Relaxed structures: P2/c ZnWO4(111) on P21/c ZrO2(11-1)

1 cell of ZnWO4(111) on 1 of ZrO2(11-1), with [10-1] along [101]; the film is strained by −0.2% and −0.8% in the plane and +0.8% along its normal. The learned potential PET-MAD placed the film on the substrate, for up to three pairs of terminations. DFT then relaxed up to 6 Å on each side of the interface, with the rest of the substrate held and the rest of the film rigid, and the same atoms of each slab alone.

The strained slab of P2/c ZnWO4(111) alone (56 O, 14 W and 14 Zn atoms), relaxed in r2SCAN+rVV10:
84
Lattice="6.7735 0 0 3.2502 6.5664 0 0 0 34.56" pbc="T T F"
O 4.04 0.765 6.873
O 7.136 3.858 7.72
O 9.373 5.557 7.82
O 3.854 3.286 8.231
O 1.915 1.825 8.401
W 2.019 3.98 8.397
W 3.776 1.201 8.487
Zn 0.374 0.612 8.555
Zn 5.501 4.313 8.752
O 5.544 1.496 9.151
O 6.643 6.162 9.267
O 4.155 5.794 9.913
O 8.528 4.176 10.138
O 5.865 3.78 10.63
O 3.685 1.992 10.745
Zn 7.125 5.462 11.176
O 7.339 1.604 11.251
W 5.445 2.139 11.261
O 5.473 0.088 11.528
W 3.805 6.112 11.638
Zn 2.1 2.826 11.675
O 5.612 6.327 12.161
O 3.487 4.481 12.295
O 7.609 4.156 12.798
O 5.256 2.431 13.01
O 2.609 2.118 13.529
O 0.492 0.279 13.651
Zn 3.944 3.732 14.149
W 2.302 0.483 14.175
O 7.382 6.508 14.227
W 7.345 4.411 14.547
O 5.514 4.951 14.496
Zn 5.703 1.161 14.573
O 2.382 4.616 15.073
O 7.035 2.777 15.194
O 4.389 2.464 15.712
O 2.033 0.728 15.93
O 6.16 0.416 16.449
O 7.293 5.143 16.57
Zn 7.494 2.029 17.069
O 4.159 4.806 17.146
W 9.102 5.347 17.095
O 2.292 3.249 17.416
W 4.122 2.708 17.467
Zn 5.73 6.025 17.493
O 5.933 2.913 17.992
O 3.813 1.075 18.114
O 1.166 0.761 18.631
O 8.834 5.592 18.849
O 6.187 5.28 19.368
O 4.07 3.441 19.49
Zn 4.272 0.327 19.989
W 5.88 3.644 20.014
O 7.71 3.103 20.066
O 5.842 1.546 20.335
W 0.899 1.006 20.386
Zn 2.507 4.322 20.413
O 2.71 1.211 20.912
O 3.84 5.938 21.033
O 7.967 5.625 21.551
O 5.611 3.89 21.769
O 2.971 3.565 22.267
O 7.612 1.731 22.405
W 2.64 1.938 22.929
Zn 4.354 5.221 22.879
O 4.499 1.401 23.041
W 7.784 5.916 23.3
O 5.887 6.454 23.309
Zn 6.095 2.594 23.386
O 9.543 6.056 23.804
O 7.352 4.278 23.931
O 4.703 3.876 24.421
O 2.294 2.266 24.659
O 6.595 1.885 25.298
O 7.691 6.562 25.409
Zn 7.742 3.72 25.79
Zn 2.838 0.87 25.995
W 6.207 0.282 26.084
W 4.449 4.067 26.161
O 4.553 6.229 26.172
O 2.614 4.769 26.328
O 3.856 2.502 26.755
O 6.108 4.178 26.829
O 5.93 0.727 27.692
